Relaxed crystal structures

YBiSe2 (R-3m), relaxed in r2SCAN+rVV10:
{"group": "R-3m", "cell": {"a": 3.972, "c": 27.014}, "sites": [["Bi", "3a", 0, 0, 0], ["Y", "3b", 0, 0, 0.5], ["Se", "6c", 0, 0, 0.1062]]}

BiScTe2 (R-3m), relaxed in r2SCAN+rVV10:
{"group": "R-3m", "cell": {"a": 3.975, "c": 28.717}, "sites": [["Bi", "3a", 0, 0, 0], ["Sc", "3b", 0, 0, 0.5], ["Te", "6c", 0, 0, 0.1066]]}

ScSbSe2 (R-3m), relaxed in r2SCAN+rVV10:
{"group": "R-3m", "cell": {"a": 3.746, "c": 26.043}, "sites": [["Sb", "3a", 0, 0, 0], ["Sc", "3b", 0, 0, 0.5], ["Se", "6c", 0, 0, 0.1072]]}

BiScS2 (R-3m), relaxed in r2SCAN+rVV10:
{"group": "R-3m", "cell": {"a": 3.66, "c": 25.209}, "sites": [["Bi", "3a", 0, 0, 0], ["Sc", "3b", 0, 0, 0.5], ["S", "6c", 0, 0, 0.1098]]}

PrBiSe2 (R-3m), relaxed in r2SCAN+rVV10:
{"group": "R-3m", "cell": {"a": 4.141, "c": 27.413}, "sites": [["Bi", "3a", 0, 0, 0], ["Pr", "3b", 0, 0, 0.5], ["Se", "6c", 0, 0, 0.1045]]}

LuBiSe2 (R-3m), relaxed in r2SCAN+rVV10:
{"group": "R-3m", "cell": {"a": 3.889, "c": 26.804}, "sites": [["Bi", "3a", 0, 0, 0], ["Lu", "3b", 0, 0, 0.5], ["Se", "6c", 0, 0, 0.1072]]}
